Relaxed structures from a DFT study of the Rh2Si-terminated MnP-type RhSi(101) / 7.7 O atoms per nm² / Rh2Si-terminated MnP-type RhSi(101) junction

They can include metastable forms and reference structures, such as a clean host or a free molecule. Learned potentials proposed many of the starting structures, and made any amorphous part.

The stack (O6Rh70Si70), relaxed in r2SCAN under constraints:
146
Lattice="8.9985 0 0 -3.1828 8.7059 0 0 0 40" pbc="T T F"
Rh 1.142 2.062 6.517
Rh 5.627 2.057 6.5
Rh 0.081 4.964 6.517
Rh 4.566 4.959 6.5
Rh -0.98 7.866 6.517
Rh 3.505 7.861 6.5
Si 7.887 2.883 6.746
Si 6.826 5.785 6.746
Si 5.765 8.687 6.746
Si 3.404 1.244 7.222
Si 2.343 4.146 7.222
Si 1.282 7.048 7.222
Si 5.704 0.441 8.284
Si 4.643 3.342 8.284
Si 3.582 6.244 8.284
Si 0.16 1.703 8.76
Si -0.901 4.605 8.76
Si -1.962 7.507 8.76
Rh 2.42 2.53 9.007
Rh 6.906 2.525 8.989
Rh 1.36 5.432 9.007
Rh 5.845 5.427 8.989
Rh 0.299 8.334 9.007
Rh 4.784 8.329 8.989
Rh 1.105 0.404 10.685
Rh 5.619 0.409 10.702
Rh 0.044 3.306 10.685
Rh 4.558 3.311 10.702
Rh -1.017 6.208 10.685
Rh 3.497 6.213 10.702
Si 3.365 1.23 10.931
Si 2.305 4.132 10.931
Si 1.244 7.034 10.931
Si 6.82 2.493 11.407
Si 5.759 5.395 11.407
Si 4.698 8.297 11.407
Si -1.958 7.506 12.439
Si 0.125 1.682 12.485
Si -0.94 4.6 12.481
Si 4.636 0.054 13.038
Si 3.597 2.953 13
Si 2.518 5.834 12.979
Rh 4.789 6.647 13.123
Rh 2.393 0.895 13.169
Rh 6.902 0.858 13.201
Rh 1.267 3.764 13.175
Rh 5.838 3.851 13.201
Rh 0.271 6.637 13.181
Rh 3.492 4.512 14.826
Rh -2.072 7.438 14.773
Rh 2.441 7.444 14.832
Rh 0.178 1.545 14.882
Rh 4.585 1.716 14.852
Si 6.962 2.587 14.886
Si 4.775 8.209 14.936
Rh -1.093 4.738 15.05
Si 5.626 5.497 15.075
Si 1.306 3.701 15.519
Si 2.48 0.904 15.6
Si 0.356 6.668 15.623
O -0.549 8.01 16.205
Rh 6.849 0.908 16.5
Rh 4.499 6.854 16.825
Rh 2.804 2.673 17.128
Rh 1.786 5.525 17.136
Si 4.097 4.61 17.215
Si 7.197 4.571 17.278
Rh 0 3.196 17.416
Si 2.425 7.763 17.433
Si 5.064 2.094 17.534
O 5.672 3.887 17.673
O -1.736 6.016 18.023
Si 8.489 1.037 18.12
O -2.47 8.628 18.221
Si -2.39 7.169 18.913
Rh 6.476 0.66 19.192
Si 0.7 4.851 19.185
O 5.081 6.672 19.192
Si 1.654 2.444 19.255
Rh 3.879 1.647 19.625
Rh 3.018 4.385 19.577
Rh 1.76 7.016 19.616
Rh -0.567 2.998 20.217
O -1.56 7.302 20.26
Si 4.068 7.51 20.269
Si 6.008 2.427 20.507
Si 4.756 0.079 21.274
Si 3.79 3.119 21.461
Si 2.745 5.841 21.508
Si 0.399 1.646 21.904
Si -1.792 7.521 21.888
Rh 7.13 0.848 22.003
Si -0.686 4.712 21.953
Rh 1.536 3.799 22.133
Rh 2.601 0.912 22.167
Rh 6.064 3.896 22.202
Rh 0.528 6.722 22.226
Rh 4.933 6.751 22.295
Rh 0.438 0.137 23.825
Rh 4.947 0.158 23.799
Rh -0.6 2.995 23.808
Rh 3.871 3.031 23.843
Rh -1.691 5.944 23.816
Rh 2.783 5.872 23.889
Si 6.147 2.193 23.978
Si 3.973 8.029 24.024
Si 5.056 5.102 24.081
Si 2.679 0.928 24.528
Si 1.594 3.827 24.537
Si 0.547 6.753 24.557
Si 0.357 1.736 25.597
Si -0.704 4.637 25.597
Si -1.765 7.539 25.597
Si 5.901 0.473 26.073
Si 4.84 3.375 26.073
Si 3.779 6.276 26.073
Rh 2.58 2.548 26.319
Rh 7.093 2.553 26.302
Rh 1.519 5.45 26.319
Rh 6.032 5.455 26.302
Rh 0.458 8.352 26.319
Rh 4.971 8.357 26.302
Rh 0.443 1.767 28.014
Rh 4.956 1.772 27.997
Rh -0.618 4.669 28.014
Rh 3.895 4.674 27.997
Rh -1.679 7.571 28.014
Rh 2.834 7.576 27.997
Si 2.696 0.946 28.243
Si 1.635 3.848 28.243
Si 0.574 6.75 28.243
Si 7.179 2.585 28.719
Si 6.118 5.487 28.719
Si 5.057 8.389 28.719
Si 5.939 0.487 29.781
Si 4.878 3.389 29.781
Si 3.817 6.29 29.781
Si 1.424 2.126 30.257
Si 0.363 5.028 30.257
Si -0.698 7.929 30.257
Rh 3.677 1.304 30.486
Rh 8.162 1.299 30.504
Rh 2.616 4.206 30.486
Rh 7.101 4.201 30.504
Rh 1.555 7.108 30.486
Rh 6.04 7.103 30.504

The stack (O6Rh70Si70), relaxed in r2SCAN under constraints:
146
Lattice="8.9985 0 0 -3.1828 8.7059 0 0 0 40" pbc="T T F"
Rh 1.142 2.062 6.517
Rh 5.627 2.057 6.5
Rh 0.081 4.964 6.517
Rh 4.566 4.959 6.5
Rh -0.98 7.866 6.517
Rh 3.505 7.861 6.5
Si 7.887 2.883 6.746
Si 6.826 5.785 6.746
Si 5.765 8.687 6.746
Si 3.404 1.244 7.222
Si 2.343 4.146 7.222
Si 1.282 7.048 7.222
Si 5.704 0.441 8.284
Si 4.643 3.342 8.284
Si 3.582 6.244 8.284
Si 0.16 1.703 8.76
Si -0.901 4.605 8.76
Si -1.962 7.507 8.76
Rh 2.42 2.53 9.007
Rh 6.906 2.525 8.989
Rh 1.36 5.432 9.007
Rh 5.845 5.427 8.989
Rh 0.299 8.334 9.007
Rh 4.784 8.329 8.989
Rh 1.105 0.404 10.685
Rh 5.619 0.409 10.702
Rh 0.044 3.306 10.685
Rh 4.558 3.311 10.702
Rh -1.017 6.208 10.685
Rh 3.497 6.213 10.702
Si 3.365 1.23 10.931
Si 2.305 4.132 10.931
Si 1.244 7.034 10.931
Si 6.82 2.493 11.407
Si 5.759 5.395 11.407
Si 4.698 8.297 11.407
Si 0.131 1.675 12.477
Si -0.929 4.618 12.483
Si -1.976 7.502 12.454
Si 4.648 0.048 13.012
Si 3.584 2.962 12.996
Si 2.513 5.86 12.999
Rh 2.397 0.886 13.155
Rh 6.912 0.856 13.192
Rh 1.287 3.768 13.167
Rh 5.832 3.817 13.196
Rh 0.266 6.669 13.178
Rh 4.765 6.661 13.151
Rh 4.594 1.655 14.818
Rh -2.128 7.421 14.78
Rh 0.203 1.497 14.852
Si 7.032 2.632 14.855
Rh 3.479 4.576 14.855
Rh 2.447 7.448 14.872
Rh -1.011 4.81 15.039
Si 5.684 5.405 14.992
Si 4.724 8.198 15.044
Si 1.259 3.643 15.501
Si 2.449 0.928 15.587
Si 0.326 6.759 15.635
O -0.592 8.057 16.259
Rh 6.855 1.001 16.456
Rh 1.688 5.449 17.047
Rh 2.812 2.725 17.086
Si 4.104 4.96 17.219
Si 4.671 1.311 17.27
Si 7.111 4.735 17.267
Rh -0.142 3.185 17.374
O 4.535 6.585 17.414
Si 3.044 7.392 17.408
Rh 5.513 3.303 18.097
O -1.769 6.158 18.059
Si 8.35 1.051 18.194
O -2.629 8.653 18.345
Rh 6.255 0.563 19.084
Si 1.622 2.459 19.139
Si 0.734 4.835 19.129
Si -2.388 7.229 19.058
Rh 3.102 4.294 19.543
Rh 3.759 1.595 19.576
Rh 1.905 6.85 19.584
O 5.27 6.746 19.851
Si 6.16 2.629 20.216
Rh -0.425 3.048 20.261
O -1.348 7.417 20.272
Si 4.003 7.67 20.404
Si 4.826 0.063 21.196
Si 3.965 3.05 21.432
Si 2.861 5.745 21.47
Rh 7.221 0.892 21.859
Si 0.536 1.6 21.88
Si -1.523 7.526 21.918
Si -0.508 4.675 22.001
Rh 1.712 3.728 22.14
Rh 2.767 0.925 22.193
Rh 6.238 3.785 22.184
Rh 0.699 6.681 22.233
Rh 5.11 6.654 22.235
Rh 0.589 0.087 23.785
Rh 5.133 0.121 23.764
Rh -0.444 2.929 23.791
Rh 4.047 3.009 23.834
Rh -1.531 5.906 23.797
Rh 2.96 5.817 23.855
Si 6.304 2.147 23.972
Si 5.229 5.08 24.045
Si 4.151 7.969 23.962
Si 2.85 0.894 24.526
Si 1.758 3.779 24.522
Si 0.729 6.714 24.547
Si 0.527 1.694 25.573
Si -0.534 4.596 25.573
Si -1.595 7.498 25.573
Si 6.071 0.431 26.049
Si 5.01 3.333 26.049
Si 3.949 6.235 26.049
Rh 2.749 2.506 26.295
Rh 7.263 2.511 26.278
Rh 1.688 5.408 26.295
Rh 6.202 5.413 26.278
Rh 0.627 8.31 26.295
Rh 5.141 8.315 26.278
Rh 0.612 1.725 27.99
Rh 5.126 1.73 27.973
Rh -0.449 4.627 27.99
Rh 4.065 4.632 27.973
Rh -1.51 7.529 27.99
Rh 3.004 7.534 27.973
Si 2.865 0.904 28.219
Si 1.804 3.806 28.219
Si 0.743 6.708 28.219
Si 7.348 2.543 28.695
Si 6.287 5.445 28.695
Si 5.227 8.347 28.695
Si 6.109 0.445 29.758
Si 5.048 3.347 29.758
Si 3.987 6.249 29.758
Si 1.593 2.084 30.234
Si 0.532 4.986 30.234
Si -0.528 7.888 30.234
Rh 3.847 1.263 30.463
Rh 8.332 1.257 30.48
Rh 2.786 4.164 30.463
Rh 7.271 4.159 30.48
Rh 1.725 7.066 30.463
Rh 6.21 7.061 30.48

The stack (O6Rh70Si70), relaxed in r2SCAN under constraints:
146
Lattice="8.9985 0 0 -3.1828 8.7059 0 0 0 40" pbc="T T F"
Rh 1.142 2.062 6.517
Rh 5.627 2.057 6.5
Rh 0.081 4.964 6.517
Rh 4.566 4.959 6.5
Rh -0.98 7.866 6.517
Rh 3.505 7.861 6.5
Si 7.887 2.883 6.746
Si 6.826 5.785 6.746
Si 5.765 8.687 6.746
Si 3.404 1.244 7.222
Si 2.343 4.146 7.222
Si 1.282 7.048 7.222
Si 5.704 0.441 8.284
Si 4.643 3.342 8.284
Si 3.582 6.244 8.284
Si 0.16 1.703 8.76
Si -0.901 4.605 8.76
Si -1.962 7.507 8.76
Rh 2.42 2.53 9.007
Rh 6.906 2.525 8.989
Rh 1.36 5.432 9.007
Rh 5.845 5.427 8.989
Rh 0.299 8.334 9.007
Rh 4.784 8.329 8.989
Rh 1.105 0.404 10.685
Rh 5.619 0.409 10.702
Rh 0.044 3.306 10.685
Rh 4.558 3.311 10.702
Rh -1.017 6.208 10.685
Rh 3.497 6.213 10.702
Si 3.365 1.23 10.931
Si 2.305 4.132 10.931
Si 1.244 7.034 10.931
Si 6.82 2.493 11.407
Si 5.759 5.395 11.407
Si 4.698 8.297 11.407
Si -1.957 7.507 12.43
Si 0.126 1.679 12.488
Si -0.947 4.603 12.477
Si 4.652 0.026 13.023
Si 3.589 2.967 12.977
Si 2.548 5.818 13.008
Rh 2.399 0.904 13.149
Rh 6.919 0.858 13.197
Rh 1.253 3.762 13.159
Rh 5.835 3.845 13.204
Rh 0.307 6.627 13.172
Rh 4.781 6.659 13.157
Rh -2.063 7.459 14.728
Rh 4.591 1.677 14.807
Rh 3.471 4.457 14.832
Rh 0.189 1.553 14.882
Si 6.979 2.623 14.909
Rh 2.508 7.44 14.873
Rh -1.048 4.801 14.995
Si 4.776 8.239 15.002
Si 5.62 5.483 15.063
Si 1.241 3.755 15.512
Si 2.482 0.85 15.58
Si 0.417 6.637 15.629
O -0.491 7.975 16.194
Rh 6.879 0.938 16.52
O 5.48 5.67 16.803
Rh 2.623 2.612 17.117
Rh 1.956 5.461 17.119
Si 4.763 1.706 17.271
Si 4.246 4.456 17.277
Si 7.083 4.945 17.262
Rh -0.184 3.321 17.368
Si 2.673 7.615 17.414
O -1.415 6.265 18.097
O 0.674 0 18.177
Si 8.468 1.136 18.197
Rh 6.059 3.178 18.417
Si -2.27 7.312 18.95
Si 0.811 4.754 19.113
Rh 6.467 0.438 19.172
Si 1.77 2.359 19.322
O 5.309 6.641 19.34
Rh 3.956 1.552 19.603
Rh 3.205 4.267 19.559
Rh 1.916 6.81 19.639
Rh -0.367 2.878 20.19
Si 4.203 7.41 20.301
O -1.461 7.588 20.3
Si 6.137 2.269 20.568
Si 1.685 8.648 21.251
Si 3.933 3.028 21.476
Si 2.903 5.707 21.519
Si 0.533 1.555 21.947
Si -0.566 4.613 21.944
Si -1.636 7.445 21.933
Rh 7.282 0.717 21.979
Rh 1.664 3.69 22.137
Rh 2.77 0.861 22.204
Rh 6.198 3.786 22.234
Rh 0.639 6.609 22.224
Rh 5.091 6.627 22.329
Rh 0.577 0.032 23.829
Rh 5.1 0.029 23.799
Rh -0.475 2.891 23.819
Rh -1.555 5.829 23.838
Rh 3.999 2.939 23.865
Rh 2.907 5.764 23.895
Si 6.27 2.082 23.991
Si 4.117 7.913 24.034
Si 5.185 4.992 24.106
Si 2.827 0.827 24.549
Si 1.721 3.721 24.548
Si 0.679 6.645 24.564
Si 0.49 1.63 25.61
Si -0.571 4.532 25.61
Si -1.632 7.434 25.61
Si 6.034 0.367 26.086
Si 4.973 3.269 26.086
Si 3.912 6.171 26.086
Rh 2.712 2.443 26.332
Rh 7.226 2.448 26.315
Rh 1.652 5.345 26.332
Rh 6.165 5.35 26.315
Rh 0.591 8.247 26.332
Rh 5.104 8.252 26.315
Rh 0.575 1.661 28.027
Rh 5.089 1.666 28.01
Rh -0.486 4.563 28.027
Rh 4.028 4.568 28.01
Rh -1.547 7.465 28.027
Rh 2.967 7.47 28.01
Si 2.828 0.84 28.256
Si 1.768 3.742 28.256
Si 0.707 6.644 28.256
Si 7.312 2.479 28.732
Si 6.251 5.381 28.732
Si 5.19 8.283 28.732
Si 6.072 0.381 29.794
Si 5.011 3.283 29.794
Si 3.95 6.185 29.794
Si 1.557 2.02 30.27
Si 0.496 4.922 30.27
Si -0.565 7.824 30.27
Rh 3.81 1.199 30.499
Rh 8.295 1.194 30.517
Rh 2.749 4.101 30.499
Rh 7.234 4.096 30.517
Rh 1.688 7.003 30.499
Rh 6.173 6.998 30.517

The stack (O6Rh69Si69), relaxed in r2SCAN under constraints:
144
Lattice="8.9985 0 0 -3.1828 8.7059 0 0 0 40" pbc="T T F"
Rh 1.142 2.062 6.517
Rh 5.627 2.057 6.5
Rh 0.081 4.964 6.517
Rh 4.566 4.959 6.5
Rh -0.98 7.866 6.517
Rh 3.505 7.861 6.5
Si 7.887 2.883 6.746
Si 6.826 5.785 6.746
Si 5.765 8.687 6.746
Si 3.404 1.244 7.222
Si 2.343 4.146 7.222
Si 1.282 7.048 7.222
Si 5.704 0.441 8.284
Si 4.643 3.342 8.284
Si 3.582 6.244 8.284
Si 0.16 1.703 8.76
Si -0.901 4.605 8.76
Si -1.962 7.507 8.76
Rh 2.42 2.53 9.007
Rh 6.906 2.525 8.989
Rh 1.36 5.432 9.007
Rh 5.845 5.427 8.989
Rh 0.299 8.334 9.007
Rh 4.784 8.329 8.989
Rh 1.105 0.404 10.685
Rh 5.619 0.409 10.702
Rh 0.044 3.306 10.685
Rh 4.558 3.311 10.702
Rh -1.017 6.208 10.685
Rh 3.497 6.213 10.702
Si 3.365 1.23 10.931
Si 2.305 4.132 10.931
Si 1.244 7.034 10.931
Si 6.82 2.493 11.407
Si 5.759 5.395 11.407
Si 4.698 8.297 11.407
Si -1.968 7.504 12.442
Si 0.127 1.684 12.505
Si -0.933 4.607 12.479
Si 4.643 0.052 13.025
Si 3.587 2.951 12.996
Si 2.514 5.857 12.98
Rh 4.762 6.678 13.13
Rh 2.382 0.884 13.173
Rh 6.912 0.867 13.199
Rh 1.295 3.774 13.184
Rh 5.838 3.799 13.181
Rh 0.271 6.648 13.184
Rh 4.584 1.691 14.84
Rh -2.111 7.417 14.772
Rh 2.475 7.474 14.831
Rh 0.143 1.567 14.926
Si 6.943 2.589 14.917
Rh 3.525 4.551 14.861
Si 5.684 5.436 14.932
Rh -1.056 4.734 15.03
Si 4.763 8.211 15.021
Si 1.275 3.77 15.522
Si 2.47 0.835 15.571
Si 0.4 6.649 15.626
O -0.522 7.975 16.214
Rh 6.717 0.867 16.53
Rh 2.729 2.607 17.078
Rh 1.939 5.521 17.137
Si 4.084 4.481 17.185
Si 7.176 4.777 17.299
Si 4.753 1.549 17.506
Rh -0.021 3.388 17.45
Si 2.607 7.683 17.455
O 5.634 4.373 17.707
O -1.701 6.272 17.924
O 0.537 0.057 18.05
Si 8.344 1.211 18.111
Si -2.497 7.345 18.794
O 5.005 6.822 19.127
Si 1.623 2.41 19.237
Si 0.73 4.838 19.264
Rh 6.392 0.867 19.369
Rh 3.616 1.229 19.473
Rh 3.064 4.243 19.532
Rh 1.764 7.038 19.545
Rh -0.542 2.627 20.127
O -1.678 7.54 20.151
Si 3.984 7.577 20.21
Si 4.785 0.003 21.238
Si 3.94 2.77 21.247
Si 2.769 5.683 21.372
Si -0.706 4.451 21.742
Si -1.764 7.328 21.784
Si 0.421 1.449 21.869
Rh 7.14 0.691 21.979
Rh 6.082 3.498 22.036
Rh 1.582 3.566 21.969
Rh 0.5 6.465 22.04
Rh 2.638 0.724 22.116
Rh 4.943 6.542 22.158
Rh -0.57 2.788 23.688
Rh 3.889 2.782 23.707
Rh 2.797 5.638 23.743
Rh -1.673 5.684 23.653
Rh -2.719 8.591 23.709
Rh 1.779 8.591 23.694
Si 6.163 1.963 23.862
Si 5.1 4.814 23.855
Si 4.004 7.782 23.903
Si 2.699 0.688 24.435
Si 1.626 3.592 24.387
Si 0.558 6.499 24.398
Si 0.374 1.493 25.462
Si -0.686 4.395 25.462
Si -1.747 7.297 25.462
Si 5.918 0.23 25.938
Si 4.858 3.132 25.938
Si 3.797 6.034 25.938
Rh 2.597 2.306 26.184
Rh 7.111 2.311 26.167
Rh 1.536 5.208 26.184
Rh 6.05 5.213 26.167
Rh 0.475 8.109 26.184
Rh 4.989 8.115 26.167
Rh 0.46 1.524 27.879
Rh 4.973 1.529 27.862
Rh -0.601 4.426 27.879
Rh 3.913 4.431 27.862
Rh -1.662 7.328 27.879
Rh 2.852 7.333 27.862
Si 2.713 0.703 28.108
Si 1.652 3.605 28.108
Si 0.591 6.507 28.108
Si 7.196 2.342 28.584
Si 6.135 5.244 28.584
Si 5.074 8.146 28.584
Si 5.957 0.244 29.646
Si 4.896 3.146 29.646
Si 3.835 6.048 29.646
Si 1.441 1.883 30.122
Si 0.38 4.785 30.122
Si -0.681 7.687 30.122
Rh 3.695 1.062 30.351
Rh 8.18 1.057 30.369
Rh 2.634 3.964 30.351
Rh 7.119 3.959 30.369
Rh 1.573 6.866 30.351
Rh 6.058 6.861 30.369

The stack (O6Rh71Si71), relaxed in r2SCAN under constraints:
148
Lattice="8.9985 0 0 -3.1828 8.7059 0 0 0 40" pbc="T T F"
Rh 1.142 2.062 6.517
Rh 5.627 2.057 6.5
Rh 0.081 4.964 6.517
Rh 4.566 4.959 6.5
Rh -0.98 7.866 6.517
Rh 3.505 7.861 6.5
Si 7.887 2.883 6.746
Si 6.826 5.785 6.746
Si 5.765 8.687 6.746
Si 3.404 1.244 7.222
Si 2.343 4.146 7.222
Si 1.282 7.048 7.222
Si 5.704 0.441 8.284
Si 4.643 3.342 8.284
Si 3.582 6.244 8.284
Si 0.16 1.703 8.76
Si -0.901 4.605 8.76
Si -1.962 7.507 8.76
Rh 2.42 2.53 9.007
Rh 6.906 2.525 8.989
Rh 1.36 5.432 9.007
Rh 5.845 5.427 8.989
Rh 0.299 8.334 9.007
Rh 4.784 8.329 8.989
Rh 1.105 0.404 10.685
Rh 5.619 0.409 10.702
Rh 0.044 3.306 10.685
Rh 4.558 3.311 10.702
Rh -1.017 6.208 10.685
Rh 3.497 6.213 10.702
Si 3.365 1.23 10.931
Si 2.305 4.132 10.931
Si 1.244 7.034 10.931
Si 6.82 2.493 11.407
Si 5.759 5.395 11.407
Si 4.698 8.297 11.407
Si 0.144 1.712 12.493
Si -0.917 4.593 12.49
Si -1.979 7.494 12.451
Si 4.616 0.067 12.992
Si 3.578 2.933 12.991
Si 2.534 5.854 13.001
Rh 2.357 0.862 13.202
Rh 6.88 0.939 13.168
Rh 1.306 3.806 13.175
Rh 5.866 3.764 13.173
Rh 0.249 6.641 13.184
Rh 4.788 6.642 13.154
Rh 2.429 7.507 14.749
Rh 4.569 1.68 14.83
Rh 3.561 4.493 14.824
Rh -2.107 7.382 14.784
Si 4.871 8.444 14.808
Rh 0.125 1.792 14.914
Si 6.831 2.533 14.995
Si 5.825 5.335 14.96
Rh -0.954 4.546 15.078
Si 2.468 0.906 15.638
Si 1.429 3.739 15.57
Si 0.432 6.618 15.608
O -0.521 7.948 16.232
Rh 4.484 6.731 16.364
Rh 6.82 0.84 16.604
Rh 2.949 2.714 17.185
Rh 1.961 5.543 17.168
Si -1.629 4.64 17.36
Si 4.236 4.66 17.355
Rh 0.217 3.347 17.6
Si 5.242 2.209 17.711
O 5.832 3.934 17.746
Si 2.747 7.671 17.662
Rh 3.989 0.177 17.791
O -1.731 6.119 18.039
Si 5.954 7.112 18.07
Si 8.463 1.236 18.192
O -2.612 8.704 18.182
Si 0.815 5.02 19.283
Rh 6.484 0.731 19.401
Si 1.82 2.694 19.355
O 5.265 6.696 19.509
Rh 3.195 4.606 19.696
Rh 1.836 7.059 19.749
Rh 4.016 1.938 19.86
Si -0.053 8.436 19.895
Rh -0.328 3.234 20.439
O -1.503 7.827 20.369
Si 4.348 7.674 20.456
Si 6.294 2.666 20.635
Si 5.06 0.309 21.507
Si 4.055 3.438 21.652
Si 2.928 6.057 21.686
Si -1.637 7.738 22.04
Si 0.657 1.883 22.116
Si -0.424 4.962 22.131
Rh 7.382 1.079 22.156
Rh 2.865 1.123 22.37
Rh 1.791 4.004 22.358
Rh 6.326 4.107 22.387
Rh 0.713 7.012 22.39
Rh 5.156 6.962 22.508
Rh 0.682 0.354 24.012
Rh 5.208 0.372 23.997
Rh -0.364 3.213 23.998
Rh 4.121 3.259 24.037
Rh -1.456 6.173 24.012
Rh 3.003 6.104 24.079
Si 6.388 2.418 24.168
Si 4.224 8.25 24.23
Si 5.296 5.321 24.274
Si 2.929 1.156 24.728
Si 1.831 4.052 24.737
Si 0.779 6.976 24.744
Si 0.598 1.961 25.79
Si -0.463 4.863 25.79
Si -1.524 7.765 25.79
Si 6.142 0.698 26.266
Si 5.081 3.6 26.266
Si 4.02 6.502 26.266
Rh 2.821 2.774 26.512
Rh 7.334 2.779 26.495
Rh 1.76 5.676 26.512
Rh 6.273 5.681 26.495
Rh 0.699 8.578 26.512
Rh 5.213 8.583 26.495
Rh 0.684 1.993 28.207
Rh 5.197 1.998 28.19
Rh -0.377 4.895 28.207
Rh 4.136 4.9 28.19
Rh -1.438 7.797 28.207
Rh 3.075 7.802 28.19
Si 2.937 1.171 28.436
Si 1.876 4.073 28.436
Si 0.815 6.975 28.436
Si 7.42 2.81 28.912
Si 6.359 5.712 28.912
Si 5.298 8.614 28.912
Si 6.18 0.712 29.975
Si 5.12 3.614 29.975
Si 4.059 6.516 29.975
Si 1.665 2.351 30.45
Si 0.604 5.253 30.45
Si -0.457 8.155 30.45
Rh 3.918 1.53 30.679
Rh 8.403 1.525 30.697
Rh 2.857 4.432 30.679
Rh 7.342 4.427 30.697
Rh 1.796 7.334 30.679
Rh 6.281 7.329 30.697

The stack (O6Rh71Si71), relaxed in r2SCAN under constraints:
148
Lattice="8.9985 0 0 -3.1828 8.7059 0 0 0 40" pbc="T T F"
Rh 1.142 2.062 6.517
Rh 5.627 2.057 6.5
Rh 0.081 4.964 6.517
Rh 4.566 4.959 6.5
Rh -0.98 7.866 6.517
Rh 3.505 7.861 6.5
Si 7.887 2.883 6.746
Si 6.826 5.785 6.746
Si 5.765 8.687 6.746
Si 3.404 1.244 7.222
Si 2.343 4.146 7.222
Si 1.282 7.048 7.222
Si 5.704 0.441 8.284
Si 4.643 3.342 8.284
Si 3.582 6.244 8.284
Si 0.16 1.703 8.76
Si -0.901 4.605 8.76
Si -1.962 7.507 8.76
Rh 2.42 2.53 9.007
Rh 6.906 2.525 8.989
Rh 1.36 5.432 9.007
Rh 5.845 5.427 8.989
Rh 0.299 8.334 9.007
Rh 4.784 8.329 8.989
Rh 1.105 0.404 10.685
Rh 5.619 0.409 10.702
Rh 0.044 3.306 10.685
Rh 4.558 3.311 10.702
Rh -1.017 6.208 10.685
Rh 3.497 6.213 10.702
Si 3.365 1.23 10.931
Si 2.305 4.132 10.931
Si 1.244 7.034 10.931
Si 6.82 2.493 11.407
Si 5.759 5.395 11.407
Si 4.698 8.297 11.407
Si 0.133 1.701 12.482
Si -0.916 4.592 12.487
Si -1.964 7.504 12.451
Si 4.605 0.062 13.016
Si 3.597 2.96 13.024
Si 2.521 5.857 12.982
Rh 6.864 0.916 13.144
Rh 4.798 6.625 13.143
Rh 2.37 0.896 13.189
Rh 1.33 3.788 13.193
Rh 5.852 3.8 13.19
Rh 0.244 6.629 13.191
Rh 2.441 7.464 14.738
Rh 4.582 1.716 14.843
Rh -2.105 7.442 14.772
Si 4.776 8.387 14.818
Rh 0.125 1.698 14.879
Rh 3.524 4.577 14.914
Si 6.851 2.476 14.963
Rh -0.974 4.501 15.035
Si 5.829 5.387 14.982
Si 2.494 0.891 15.637
Si 1.411 3.667 15.597
Si 0.401 6.66 15.634
O -0.506 7.991 16.23
Rh 4.445 6.726 16.456
Rh 6.76 0.824 16.669
Rh 2.898 2.599 17.247
Rh 1.88 5.589 17.183
Si 7.295 4.353 17.279
Si 4.156 4.579 17.372
Rh 0.168 3.131 17.557
O -2.879 8.236 17.633
Si 5.123 2.047 17.713
O 5.74 3.816 17.733
Si 2.688 7.707 17.743
O -1.645 5.855 17.89
Si 8.547 0.959 18.184
Si -2.415 7.031 18.601
Si 0.798 4.894 19.215
Si 1.674 2.355 19.354
O 5.338 6.432 19.43
Rh 6.6 0.644 19.507
O -1.392 7.754 19.613
Rh 3.075 4.374 19.673
Rh 1.891 6.929 19.775
Rh 4.017 1.733 19.855
Si 0.055 8.228 20.233
Si 4.414 7.461 20.376
Rh -0.488 3.361 20.453
Rh 0.412 0.591 20.551
Si 6.204 2.675 20.608
Si 5.169 0.333 21.584
Si 3.942 3.352 21.64
Si 2.99 6.024 21.702
Si -0.547 5.027 22.114
Rh 2.702 1.181 22.311
Si 0.527 2.142 22.276
Rh 0.62 7.065 22.337
Rh 7.259 1.252 22.367
Rh 6.212 4.139 22.384
Rh 1.714 4.16 22.414
Si -1.641 7.836 22.374
Rh 5.163 7.06 22.532
Rh 5.086 0.45 24.043
Rh 0.585 0.506 24.106
Rh 4.026 3.311 24.05
Rh -0.455 3.377 24.086
Rh -1.509 6.185 24.076
Rh 2.942 6.255 24.094
Si 6.296 2.526 24.241
Si 5.206 5.393 24.3
Si 4.139 8.348 24.286
Si 2.843 1.264 24.762
Si 1.774 4.181 24.793
Si 0.707 7.079 24.785
Si 0.521 2.071 25.847
Si -0.54 4.973 25.847
Si -1.601 7.875 25.847
Si 6.065 0.808 26.323
Si 5.004 3.71 26.323
Si 3.943 6.612 26.323
Rh 2.743 2.883 26.57
Rh 7.257 2.889 26.552
Rh 1.682 5.785 26.57
Rh 6.196 5.791 26.552
Rh 0.621 8.687 26.57
Rh 5.135 8.693 26.552
Rh 5.12 2.107 28.247
Rh 4.059 5.009 28.247
Rh 2.998 7.911 28.247
Rh 0.606 2.102 28.265
Rh -0.455 5.004 28.265
Rh -1.516 7.906 28.265
Si 2.859 1.281 28.494
Si 1.798 4.183 28.494
Si 0.737 7.085 28.494
Si 8.403 0.018 28.97
Si 7.342 2.92 28.97
Si 6.281 5.822 28.97
Si 6.103 0.822 30.032
Si 5.042 3.724 30.032
Si 3.981 6.626 30.032
Si 1.587 2.461 30.508
Si 0.526 5.363 30.508
Si -0.534 8.265 30.508
Rh 3.841 1.64 30.737
Rh 2.78 4.542 30.737
Rh 1.719 7.444 30.737
Rh 8.326 1.634 30.754
Rh 7.265 4.536 30.754
Rh 6.204 7.438 30.754
